Relaxed crystal structures

NiTe2 (P-3m1), relaxed in r2SCAN:
{"group": "P-3m1", "cell": {"a": 3.862, "c": 5.432}, "sites": [["Ni", "1a", 0, 0, 0], ["Te", "2d", "1/3", "2/3", 0.2393]]}

NiTe2 (Pa-3), relaxed in r2SCAN:
{"group": "Pa-3", "cell": {"a": 6.393}, "sites": [["Ni", "4a", 0, 0, 0], ["Te", "8c", 0.366, 0.366, 0.366]]}

NiSbTe (P213), relaxed in r2SCAN:
{"group": "P2_13", "cell": {"a": 6.342}, "sites": [["Ni", "4a", -0.0011, -0.0011, -0.0011], ["Sb", "4a", 0.3683, 0.3683, 0.3683], ["Te", "4a", 0.6304, 0.6304, 0.6304]]}

Ni2Sb3Te (R-3), relaxed in r2SCAN:
{"group": "R-3", "cell": {"a": 8.892, "c": 10.931}, "sites": [["Ni", "3a", 0, 0, 0], ["Ni", "9e", 0.5, 0, 0], ["Te", "6c", 0, 0, 0.3653], ["Sb", "18f", 0.2515, 0.007, 0.8776]]}

Ni2Sb3Te (P21), relaxed in r2SCAN:
{"group": "P2_1", "cell": {"a": 6.294, "b": 6.298, "c": 6.307, "beta": 90.13}, "sites": [["Ni", "2a", -0.0006, 0, 0.7492], ["Ni", "2a", 0.5004, 0.0008, 0.2489], ["Te", "2a", 0.6319, 0.6303, 0.3804], ["Sb", "2a", 0.3652, 0.3693, 0.1171], ["Sb", "2a", 0.1276, 0.6305, 0.6216], ["Sb", "2a", 0.8699, 0.368, 0.8829]]}
